Relaxed structures: Pm-3m SmRh(110) on F-43m InAs(110)

3 cells of SmRh(110) on 2 of InAs(110), with [1-11] along [001]; the film is strained by +1.3% and +1.3% in the plane and −1.2% along its normal. The learned potential PET-MAD placed the film on the substrate, for up to three pairs of terminations. DFT then relaxed up to 6 Å on each side of the interface, with the rest of the substrate held and the rest of the film rigid, and the same atoms of each slab alone.

The interface (22 As, 22 In, 15 Rh and 15 Sm atoms), relaxed in r2SCAN+rVV10:
74
Lattice="0 6.0877 0 -8.6093 0 0 0 0 48" pbc="T T F"
As -6.452 1.722 7.339
As -2.147 1.722 7.339
In -8.607 0.433 8.071
In -4.302 0.433 8.071
In -6.447 3.034 9.65
In -2.143 3.034 9.65
As -8.6 4.554 9.773
As -4.296 4.554 9.773
In -8.606 0.021 11.925
In -4.301 0.021 11.925
As -6.453 1.553 11.866
As -2.148 1.553 11.866
In -6.457 3.044 14.042
In -2.152 3.044 14.042
As -4.305 4.566 14.042
As 0 4.566 14.042
In -4.305 0 16.194
In 0 0 16.194
As -6.457 1.522 16.194
As -2.152 1.522 16.194
In -6.457 3.044 18.347
In -2.152 3.044 18.347
As -4.305 4.566 18.347
As 0 4.566 18.347
In -4.305 0 20.499
In 0 0 20.499
As -6.457 1.522 20.499
As -2.152 1.522 20.499
In -6.457 3.044 22.651
In -2.152 3.044 22.651
As -4.305 4.566 22.651
As 0 4.566 22.651
In -8.593 0.037 24.774
As -6.438 1.541 24.829
As -2.162 1.509 24.794
In -4.313 6.084 24.785
In -2.154 3.046 26.926
As -8.59 4.532 26.864
As -4.307 4.565 26.933
In -6.449 3.011 27.032
In -4.2 0.116 28.983
As -2.023 1.595 29.153
In -0.15 5.66 29.195
As -6.382 1.701 29.315
Sm -3.09 3.734 31.135
Sm -0.072 1.974 31.291
Rh -3.161 0.587 31.436
Sm -6.155 5.634 31.384
Rh -5.734 2.886 31.463
Rh -0.402 4.684 31.631
Rh -7.394 0.704 33.737
Sm -4.521 1.704 33.708
Rh -1.683 2.783 33.691
Rh -4.51 4.741 33.676
Sm -1.667 5.844 33.74
Sm -7.391 3.736 33.855
Rh -3.088 0.72 36.143
Sm -0.218 1.734 36.143
Rh -5.958 2.749 36.143
Sm -3.088 3.763 36.143
Rh -0.218 4.778 36.143
Sm -5.958 5.793 36.143
Rh -7.394 0.719 38.542
Sm -4.521 1.734 38.456
Rh -1.655 2.748 38.542
Sm -7.391 3.763 38.456
Rh -4.524 4.777 38.542
Sm -1.651 5.792 38.456
Rh -3.089 0.715 40.587
Rh -5.959 2.744 40.587
Rh -0.219 4.773 40.587
Sm -0.217 1.738 40.813
Sm -3.087 3.767 40.813
Sm -5.956 5.796 40.813

The strained slab of Pm-3m SmRh(110) alone (15 Rh and 15 Sm atoms), relaxed in r2SCAN+rVV10:
30
Lattice="0 6.0877 0 -8.6093 0 0 0 0 22.4" pbc="T T F"
Sm -0.214 1.716 6.327
Sm -3.084 3.745 6.327
Sm -5.954 5.774 6.327
Rh -3.083 0.702 6.663
Rh -5.953 2.732 6.663
Rh -0.213 4.761 6.663
Rh -7.389 0.701 8.708
Rh -1.649 2.73 8.708
Rh -4.519 4.759 8.708
Sm -4.519 1.715 8.81
Sm -7.389 3.745 8.81
Sm -1.649 5.774 8.81
Rh -3.085 0.7 11.2
Sm -0.215 1.714 11.2
Rh -5.955 2.729 11.2
Sm -3.085 3.744 11.2
Rh -0.215 4.758 11.2
Sm -5.955 5.773 11.2
Sm -4.518 1.714 13.513
Sm -7.388 3.743 13.513
Sm -1.648 5.772 13.513
Rh -7.391 0.699 13.599
Rh -1.651 2.728 13.599
Rh -4.521 4.757 13.599
Rh -3.086 0.695 15.643
Rh -5.955 2.724 15.643
Rh -0.216 4.754 15.643
Sm -0.213 1.718 15.87
Sm -3.083 3.747 15.87
Sm -5.953 5.777 15.87
